Relaxed structures from a DFT study of Li on Ga's site in GaAlAs2 (P-4m2)

They can include metastable forms and reference structures, such as a clean host or a free molecule. Learned potentials proposed many of the starting structures, and made any amorphous part.

A periodic cell (Al12As24Ga11Li, charge -2), relaxed in r2SCAN:
48
Lattice="-4.0142 -8.0284 -5.6691 4.0142 -8.0284 5.6691 -8.0284 4.0142 5.6691" pbc="T T T"
Al -5.967 -5.988 -2.859
Al -2.054 -10.071 -2.849
Al -2.05 -5.974 -2.846
As -2.006 -8.02 -1.461
As -1.993 -12.067 -1.428
As -6.017 -8.024 -1.448
As -6.017 -4.001 -1.414
As -1.981 -3.991 -1.413
Ga -0.014 -12.09 0.048
Ga -4.005 -8.026 -0.027
Ga -0.022 -8.029 -0.007
Li -12.027 -4.012 0.017
Ga -8.063 -4.003 -0.049
Ga -3.997 -3.991 -0.007
Ga 0.002 -3.969 0.053
As 0.011 -14.065 1.42
As -4.01 -10.029 1.396
As 0 -10.037 1.396
As -8.041 -6.015 1.414
As -4.016 -6.017 1.41
As -0.006 -6.024 1.401
As -8.04 -2.009 1.424
As -4.004 -1.993 1.426
As 0.003 -1.991 1.421
Al -5.997 -10.083 2.844
Al -2.003 -10.034 2.822
Al -6.034 -6.031 2.827
Al -2.007 -6.033 2.831
Al -6.021 -1.992 2.828
Al -1.957 -2.032 2.819
Al 1.98 -9.99 2.853
Al 1.979 -6.08 2.853
As -6.038 -12.042 4.241
As -6.043 -8.039 4.237
As -2.026 -8.036 4.248
As -6.028 -4.014 4.238
As -6.026 0.011 4.245
As 2.042 -8.037 4.252
As -2.024 -4.029 4.253
Ga 0.044 -8.033 5.607
Ga -4.037 -8.027 5.67
Ga -4.023 -4.027 5.689
Ga 0.011 -4.036 5.662
Ga -4.006 -0.004 5.663
As -4.018 -6.032 7.109
As 0.018 -6.046 7.079
As -4.018 -2.009 7.099
Al -1.971 -5.977 8.514

A periodic cell (Al12As24Ga11Li, charge -1, atomic moments summing to 0.6 μB), relaxed in r2SCAN:
48
Lattice="-4.0142 -8.0284 -5.6691 4.0142 -8.0284 5.6691 -8.0284 4.0142 5.6691" pbc="T T T"
Al -2.035 -10.064 -2.851
Al -6.004 -6.002 -2.853
Al -2.025 -5.988 -2.848
As -2.009 -8.025 -1.454
As -2.008 -12.078 -1.439
As -6.032 -8.027 -1.437
As -6.015 -3.997 -1.419
As -1.995 -3.98 -1.425
Ga -8.062 -4.007 -0.064
Ga -0.012 -12.09 -0.008
Ga -4.013 -8.025 -0.033
Li -12.04 -4.011 0.001
Ga -4.002 -3.994 -0.012
Ga 0 -3.969 0.007
As -4.016 -10.032 1.386
As -0.006 -10.044 1.39
As -8.042 -6.012 1.407
As -4.025 -6.019 1.402
As -0.012 -6.021 1.396
As -8.036 -2.008 1.413
As -4.014 -1.99 1.416
As -0.006 -2.012 1.449
As 0.002 -14.033 1.454
Al -6.001 -10.091 2.828
Al -2.013 -10.038 2.806
Al 1.982 -9.985 2.828
Al 1.98 -6.085 2.83
Al -6.038 -6.029 2.814
Al -2.018 -6.027 2.815
Al -6.025 -1.993 2.817
Al -1.987 -2.026 2.824
As -6.036 -8.045 4.223
As -2.031 -8.035 4.232
As -6.027 -4.014 4.228
As -2.027 -4.033 4.248
As -6.027 0.015 4.236
As -6.05 -12.04 4.253
As 2.032 -8.036 4.257
Ga 0.026 -8.033 5.592
Ga -8.043 -4.014 5.64
Ga -4.035 -8.029 5.655
Ga -4.027 -4.026 5.674
Ga 0.003 -4.034 5.651
Ga -4.021 -0.005 5.665
As -4.019 -6.032 7.098
As 0.004 -6.044 7.07
As -4.02 -2.017 7.092
Al -1.981 -5.971 8.502

A periodic cell (Al24As48Ga23Li, charge -1, atomic moments summing to 0.6 μB), relaxed in r2SCAN:
96
Lattice="8.0284 0 -11.3381 4.0142 12.0426 -5.6691 8.0284 4.0142 11.3381" pbc="T T T"
As 10.037 8.034 -12.77
As 14.048 12.047 -12.788
As 10.042 12.059 -12.78
Ga 12.048 12.045 -11.362
Ga 8.015 3.984 -11.283
Ga 12.044 8.033 -11.347
As 8.037 1.976 -9.932
As 8.03 6.038 -9.923
As 12.044 6.024 -9.923
As 8.043 10.038 -9.942
As 12.049 10.043 -9.924
As 16.052 14.035 -9.933
Al 6.075 2.04 -8.536
Al 9.982 2.04 -8.523
Al 6.023 6.029 -8.504
Al 10.031 6.023 -8.508
Al 10.037 10.038 -8.514
Al 14.059 10.035 -8.513
Al 6.046 10.065 -8.504
As 6.011 4.02 -7.087
As 10.051 4.029 -7.079
As 6.019 8.033 -7.097
As 10.031 8.035 -7.098
As 14.051 8.03 -7.095
As 6.054 12.016 -7.088
As 10.07 12.043 -7.095
As 14.066 12.041 -7.095
Ga 4.025 0.006 -5.682
Ga 8.026 4.023 -5.68
Ga 12.044 4.022 -5.656
Ga 4.016 8.032 -5.656
Ga 8.02 8.04 -5.675
Ga 12.035 8.033 -5.68
Ga 8.03 12.048 -5.708
Ga 12.064 12.048 -5.673
Ga 16.079 12.052 -5.674
As 8.027 2.009 -4.258
As 8.027 6.031 -4.251
As 12.039 6.042 -4.254
As 8.037 10.045 -4.251
As 12.055 10.041 -4.251
As 16.058 10.036 -4.252
As 16.063 14.066 -4.266
As 4.011 2.004 -4.247
As 4.006 5.998 -4.24
As 4.036 9.981 -4.233
As 12.039 14.055 -4.243
Al 14.062 14.05 -2.85
Al 18.083 14.066 -2.865
Al 2.003 1.971 -2.809
Al 6.022 2.007 -2.84
Al 10.036 2.008 -2.846
Al 6.02 6.021 -2.838
Al 10.034 6.021 -2.841
Al 14.025 5.97 -2.812
Al 6.013 10.022 -2.846
Al 10.039 10.031 -2.845
Al 14.055 10.019 -2.828
Al 18.057 10.029 -2.828
As 1.985 4.003 -1.412
As 6.006 4.014 -1.419
As 10.009 4.014 -1.429
As 14.062 4 -1.417
As 6.04 8.018 -1.407
As 10.046 8.029 -1.421
As 14.066 8.011 -1.421
As 10.038 12.037 -1.427
As 14.05 12.043 -1.431
Ga 12.064 4.024 -0.069
Ga 3.994 4.005 -0.003
Ga 8.018 4.012 -0.01
Ga 8.046 8.022 0.007
Ga 12.06 8.018 -0.001
Ga 8.012 12.044 -0.025
Ga 12.043 12.055 0.003
Ga 16.056 12.051 -0.007
As 4 2.003 1.422
As 8.035 6.016 1.427
As 12.06 6.013 1.414
As 8.04 10.042 1.414
As 12.046 10.038 1.415
As 12.046 14.052 1.432
Al 6.006 2.004 2.827
Al 6.022 6.016 2.834
Al 10.058 6.014 2.824
Al 10.041 10.041 2.837
Al 10.012 14.094 2.842
As 6.025 4.011 4.248
As 10.038 4.011 4.242
As 10.034 8.024 4.245
As 10.049 12.049 4.239
Li 12.049 16.044 5.646
Ga 8.033 4.011 5.676
Ga 8.027 8.015 5.676
Ga 12.04 8.029 5.669
As 8.022 6.015 7.105

A periodic cell (Al24As48Ga23Li, charge -2), relaxed in r2SCAN:
96
Lattice="8.0284 0 -11.3381 4.0142 12.0426 -5.6691 8.0284 4.0142 11.3381" pbc="T T T"
Al 10.089 10.008 -14.193
As 10.029 8.018 -12.752
As 10.042 12.041 -12.787
As 14.042 12.038 -12.787
Ga 12.042 12.043 -11.36
Ga 8.026 3.982 -11.273
Ga 8.037 8.028 -11.331
Ga 12.045 8.017 -11.341
Ga 8.056 12.043 -11.343
As 8.027 1.992 -9.918
As 8.023 6.037 -9.91
As 12.037 6.014 -9.906
As 8.036 10.033 -9.929
As 12.051 10.034 -9.924
As 16.053 14.035 -9.928
Al 6.074 2.035 -8.521
Al 9.983 2.031 -8.524
Al 6.028 6.044 -8.485
Al 10.025 6.028 -8.493
Al 14.053 10.038 -8.502
Al 6.05 10.091 -8.482
Al 10.039 10.052 -8.514
As 6.013 4.03 -7.084
As 10.05 4.021 -7.08
As 10.028 8.049 -7.096
As 14.052 8.029 -7.086
As 6.005 8.053 -7.084
As 6.009 12.043 -7.082
As 10.059 12.047 -7.081
As 14.072 12.05 -7.09
Ga 4.022 4.016 -5.662
Ga 8.028 4.028 -5.675
Ga 8.012 8.047 -5.669
Ga 12.031 8.036 -5.675
Li 4.014 12.041 -5.666
Ga 7.997 12.045 -5.723
Ga 12.062 12.043 -5.672
Ga 16.083 12.052 -5.66
Ga 12.04 4.026 -5.648
Ga 4.014 8.06 -5.607
As 4.018 2.012 -4.259
As 8.029 2.01 -4.257
As 4.016 10.047 -4.25
As 4.008 6.006 -4.242
As 8.017 6.032 -4.242
As 12.043 6.045 -4.245
As 8.019 10.05 -4.245
As 12.044 10.037 -4.241
As 16.06 10.034 -4.239
As 12.046 14.048 -4.241
As 16.07 14.063 -4.246
Al 5.971 10.009 -2.857
Al 2.034 1.954 -2.81
Al 6.022 2 -2.842
Al 10.035 2.015 -2.843
Al 2.012 6.004 -2.815
Al 6.01 6.016 -2.824
Al 10.03 6.02 -2.836
Al 14.031 5.977 -2.805
Al 10.023 10.035 -2.837
Al 14.052 10.024 -2.819
Al 14.066 14.05 -2.837
As 1.987 3.995 -1.415
As 6.007 4.003 -1.417
As 10.015 4.015 -1.417
As 14.059 4.014 -1.42
As 6.04 8.023 -1.407
As 10.042 8.026 -1.417
As 14.064 8.019 -1.413
As 10.034 12.046 -1.422
As 14.049 12.044 -1.416
Ga 12.075 4.014 -0.055
Ga 3.991 3.998 0.004
Ga 8.014 4.011 -0.002
Ga 8.037 8.018 0.013
Ga 12.059 8.021 0.008
Ga 8.005 12.041 -0.02
Ga 12.041 12.058 0.014
As 4.003 1.994 1.426
As 8.038 6.013 1.438
As 12.059 6.009 1.422
As 8.032 10.037 1.424
As 12.049 10.039 1.428
As 12.045 14.053 1.446
Al 6.009 2.012 2.83
Al 6.02 6.017 2.841
Al 10.059 6.019 2.837
Al 10.04 10.05 2.845
Al 10.012 14.098 2.855
As 10.036 8.032 4.25
As 6.023 4.015 4.261
As 10.045 4.013 4.255
As 10.053 12.056 4.25
Ga 8.037 4.013 5.689
Ga 8.034 8.014 5.687
As 8.031 6.016 7.115

A periodic cell (Al12As24Ga11Li, charge -1, net moment 1 μB), relaxed in HSE06:
48
Lattice="-4.0142 -8.0284 -5.6691 4.0142 -8.0284 5.6691 -8.0284 4.0142 5.6691" pbc="T T T"
Al -2.031 -10.067 -2.846
Al -6.013 -6.001 -2.847
Al -2.017 -5.987 -2.84
As -2.005 -8.027 -1.457
As -2.012 -12.085 -1.44
As -6.035 -8.028 -1.441
As -6.014 -3.995 -1.417
As -1.995 -3.972 -1.425
Ga -8.063 -4.01 -0.063
Ga -4.013 -8.021 -0.037
Ga -4.002 -3.996 -0.01
As -0.007 -10.052 1.388
As -4.012 -10.025 1.381
As -8.043 -6.012 1.408
As -4.024 -6.019 1.404
As -0.015 -6.014 1.392
As -8.037 -2.01 1.41
As -4.012 -1.989 1.413
As 0.002 -14.028 1.468
As -0.007 -2.008 1.459
Al -5.997 -10.096 2.825
Al -2.013 -10.039 2.807
Al 1.982 -9.981 2.826
Al 1.976 -6.089 2.828
Al -6.038 -6.028 2.816
Al -2.017 -6.029 2.818
Al -6.025 -1.994 2.814
Al -1.993 -2.03 2.829
As -6.036 -8.049 4.216
As -2.039 -8.037 4.233
As -6.024 -4.013 4.227
As -6.023 0.018 4.227
As -6.051 -12.039 4.254
As 2.034 -8.036 4.257
As -2.028 -4.037 4.252
Ga 0.023 -8.036 5.586
Ga -8.04 -4.015 5.641
Li -8.026 -12.038 5.665
Ga -8.04 -8.081 5.65
Ga -4.04 -8.027 5.658
Ga -4.027 -4.024 5.681
Ga 0.001 -4.033 5.657
Ga -4.022 -0.006 5.667
Ga -8.024 0.053 5.668
As 0.006 -6.052 7.064
As -4.018 -6.032 7.102
As -4.021 -2.014 7.098
Al -1.978 -5.966 8.5

A periodic cell (Al12As24Ga11Li, charge -2), relaxed in HSE06:
48
Lattice="-4.0142 -8.0284 -5.6691 4.0142 -8.0284 5.6691 -8.0284 4.0142 5.6691" pbc="T T T"
Al -5.967 -5.988 -2.859
Al -2.054 -10.071 -2.849
Al -2.05 -5.974 -2.846
As -2.006 -8.02 -1.461
As -1.993 -12.067 -1.428
As -6.017 -8.024 -1.448
As -6.017 -4.001 -1.414
As -1.981 -3.991 -1.413
Ga -0.014 -12.09 0.048
Ga -4.005 -8.026 -0.027
Ga -0.022 -8.029 -0.007
Li -12.027 -4.012 0.017
Ga -8.063 -4.003 -0.049
Ga -3.997 -3.991 -0.007
Ga 0.002 -3.969 0.053
As 0.011 -14.065 1.42
As -4.01 -10.029 1.396
As 0 -10.037 1.396
As -8.041 -6.015 1.414
As -4.016 -6.017 1.41
As -0.006 -6.024 1.401
As -8.04 -2.009 1.424
As -4.004 -1.993 1.426
As 0.003 -1.991 1.421
Al -5.997 -10.083 2.844
Al -2.003 -10.034 2.822
Al -6.034 -6.031 2.827
Al -2.007 -6.033 2.831
Al -6.021 -1.992 2.828
Al -1.957 -2.032 2.819
Al 1.98 -9.99 2.853
Al 1.979 -6.08 2.853
As -6.038 -12.042 4.241
As -6.043 -8.039 4.237
As -2.026 -8.036 4.248
As -6.028 -4.014 4.238
As -6.026 0.011 4.245
As 2.042 -8.037 4.252
As -2.024 -4.029 4.253
Ga 0.044 -8.033 5.607
Ga -4.037 -8.027 5.67
Ga -4.023 -4.027 5.689
Ga 0.011 -4.036 5.662
Ga -4.006 -0.004 5.663
As -4.018 -6.032 7.109
As 0.018 -6.046 7.079
As -4.018 -2.009 7.099
Al -1.971 -5.977 8.514

A periodic cell (Al12As24Ga11Li), relaxed in HSE06:
48
Lattice="-4.0142 -8.0284 -5.6691 4.0142 -8.0284 5.6691 -8.0284 4.0142 5.6691" pbc="T T T"
Al -2.014 -10.06 -2.84
Al -6.02 -6.009 -2.843
As -2.008 -12.09 -1.432
As -6.033 -8.027 -1.42
As -2.003 -8.025 -1.44
As -6.013 -3.991 -1.413
As -1.997 -3.969 -1.418
Ga -8.057 -4.012 -0.063
Ga -4.011 -8.024 -0.03
Ga -4.003 -3.994 -0.012
As 0.002 -10.051 1.396
As -4.012 -10.035 1.389
As -8.035 -6.011 1.418
As -4.022 -6.017 1.403
As -0.006 -6.017 1.404
As -8.026 -2.004 1.417
As -4.012 -1.988 1.421
As 0.005 -14.015 1.49
As -0.002 -2.024 1.486
Al -5.995 -10.101 2.824
Al -2.01 -10.042 2.798
Al 1.995 -9.98 2.817
Al 1.989 -6.09 2.822
Al -6.029 -6.028 2.813
Al -2.016 -6.026 2.808
Al -10.029 -1.98 2.828
Al -6.019 -1.992 2.817
Al -2.001 -2.019 2.835
As -6.022 -8.05 4.222
As -2.025 -8.036 4.231
As -6.017 -4.015 4.23
As -6.017 0.019 4.243
As -6.058 -12.038 4.281
As 2.042 -8.037 4.28
As -2.019 -4.04 4.252
Ga -8.027 -8.085 5.634
Ga -4.024 -8.029 5.649
Ga 0.023 -8.033 5.588
Ga -8.028 -4.012 5.631
Ga -4.018 -4.022 5.668
Ga 0.005 -4.033 5.65
Ga -4.019 -0.005 5.676
Ga -8.019 0.055 5.656
Li -8.023 4.01 5.669
As -4.01 -6.03 7.099
As 0 -6.044 7.078
As -4.013 -2.023 7.1
Al -1.982 -5.965 8.503

A periodic cell (Al12As24Ga11Li, charge -1, net moment 1 μB), relaxed in DD-RSH-CAM:
48
Lattice="-4.0142 -8.0284 -5.6691 4.0142 -8.0284 5.6691 -8.0284 4.0142 5.6691" pbc="T T T"
Al -2.031 -10.065 -2.846
Al -6.015 -6.002 -2.847
Al -2.016 -5.989 -2.84
As -2.004 -8.027 -1.462
As -2.013 -12.085 -1.448
As -6.035 -8.027 -1.445
As -6.016 -3.995 -1.422
As -1.994 -3.972 -1.432
Ga -8.068 -4.01 -0.064
Ga -4.012 -8.021 -0.037
Ga -4.002 -3.996 -0.011
As -0.006 -10.056 1.392
As -4.013 -10.025 1.387
As -8.044 -6.011 1.412
As -4.024 -6.019 1.409
As -0.014 -6.011 1.395
As -8.037 -2.011 1.415
As -4.012 -1.989 1.418
As 0.002 -14.036 1.472
As -0.007 -2 1.462
Al -5.998 -10.096 2.827
Al -2.013 -10.039 2.806
Al 1.983 -9.981 2.827
Al 1.976 -6.089 2.829
Al -6.038 -6.028 2.817
Al -2.016 -6.029 2.818
Al -6.025 -1.994 2.814
Al -1.994 -2.028 2.829
As -6.036 -8.05 4.21
As -2.037 -8.038 4.229
As -6.024 -4.013 4.222
As -2.028 -4.037 4.246
As -6.022 0.018 4.221
As -6.061 -12.039 4.252
As 2.044 -8.036 4.255
Ga -8.041 -8.086 5.649
Ga 0.028 -8.036 5.586
Ga -8.039 -4.015 5.642
Li -8.026 -12.038 5.669
Ga -4.04 -8.027 5.657
Ga -4.027 -4.025 5.681
Ga 0.002 -4.033 5.656
Ga -4.022 -0.006 5.667
Ga -8.024 0.058 5.667
As 0.004 -6.053 7.069
As -4.018 -6.033 7.108
As -4.021 -2.014 7.103
Al -1.979 -5.966 8.502

A periodic cell (Al12As24Ga11Li, charge -2), relaxed in DD-RSH-CAM:
48
Lattice="-4.0142 -8.0284 -5.6691 4.0142 -8.0284 5.6691 -8.0284 4.0142 5.6691" pbc="T T T"
Al -5.964 -5.987 -2.857
Al -2.057 -10.078 -2.847
Al -2.055 -5.968 -2.838
As -6.025 -8.025 -1.456
As -1.999 -8.025 -1.475
As -1.99 -12.075 -1.429
As -6.016 -4.002 -1.41
As -1.972 -3.978 -1.417
Ga -0.013 -12.094 0.05
Ga -4.002 -8.02 -0.039
Ga -0.018 -8.028 -0.011
Li -12.029 -4.013 0.017
Ga -8.069 -4.001 -0.049
Ga -3.99 -3.994 -0.007
Ga 0.008 -3.966 0.055
As 0.012 -14.076 1.422
As -4.006 -10.02 1.395
As -0.007 -10.037 1.398
As -8.046 -6.011 1.42
As -4.02 -6.021 1.418
As -0.007 -6.025 1.405
As -8.049 -2.01 1.435
As -3.999 -1.992 1.429
As 0.003 -1.981 1.423
Al -5.992 -10.087 2.843
Al -2.005 -10.038 2.826
Al 1.975 -9.985 2.849
Al -6.038 -6.032 2.83
Al -2.007 -6.028 2.832
Al -6.021 -1.99 2.823
Al -1.955 -2.035 2.82
Al 1.979 -6.083 2.852
As -6.049 -12.044 4.24
As -6.044 -8.045 4.231
As -2.031 -8.034 4.241
As 2.053 -8.038 4.249
As -6.024 -4.011 4.228
As -6.028 0.015 4.233
As -2.029 -4.028 4.257
Ga 0.046 -8.035 5.599
Ga -4.039 -8.029 5.672
Ga -4.027 -4.028 5.697
Ga 0.012 -4.034 5.665
Ga -4.012 -0.002 5.664
As 0.027 -6.053 7.079
As -4.017 -6.036 7.122
As -4.016 -2.006 7.11
Al -1.964 -5.973 8.51

A periodic cell (Al12As24Ga11Li), relaxed in DD-RSH-CAM:
48
Lattice="-4.0142 -8.0284 -5.6691 4.0142 -8.0284 5.6691 -8.0284 4.0142 5.6691" pbc="T T T"
Li -4.009 -8.031 -5.663
Al -2.013 -10.058 -2.84
Al -6.022 -6.011 -2.843
As -2.009 -12.09 -1.44
As -6.033 -8.026 -1.424
As -2.002 -8.025 -1.445
As -6.015 -3.991 -1.419
As -1.997 -3.968 -1.426
Ga -8.061 -4.013 -0.064
Ga -4.01 -8.024 -0.03
Ga -4.003 -3.994 -0.013
As 0.003 -10.055 1.399
As -4.013 -10.035 1.395
As -8.035 -6.01 1.422
As -4.022 -6.017 1.409
As -0.005 -6.013 1.407
As -8.025 -2.005 1.422
As -4.013 -1.987 1.425
As 0.004 -14.022 1.496
As -0.003 -2.017 1.491
Al -5.996 -10.102 2.826
Al -2.009 -10.042 2.797
Al 1.996 -9.979 2.818
Al 1.989 -6.092 2.823
Al -6.029 -6.027 2.813
Al -2.015 -6.026 2.807
Al -10.028 -1.981 2.829
Al -6.019 -1.992 2.817
Al -2.003 -2.017 2.836
As -6.021 -8.051 4.215
As -2.023 -8.036 4.225
As -6.017 -4.015 4.225
As -2.019 -4.04 4.246
As -6.016 0.02 4.236
As -6.069 -12.038 4.28
As 2.054 -8.037 4.279
Ga -8.027 -8.09 5.632
Ga -4.024 -8.029 5.648
Ga 0.028 -8.034 5.586
Ga -8.028 -4.013 5.632
Ga 0.005 -4.033 5.65
Ga -4.018 -4.022 5.668
Ga -4.02 -0.006 5.677
Ga -8.019 0.061 5.654
As -4.01 -6.031 7.105
As -0.001 -6.045 7.082
As -4.013 -2.023 7.106
Al -1.983 -5.963 8.504
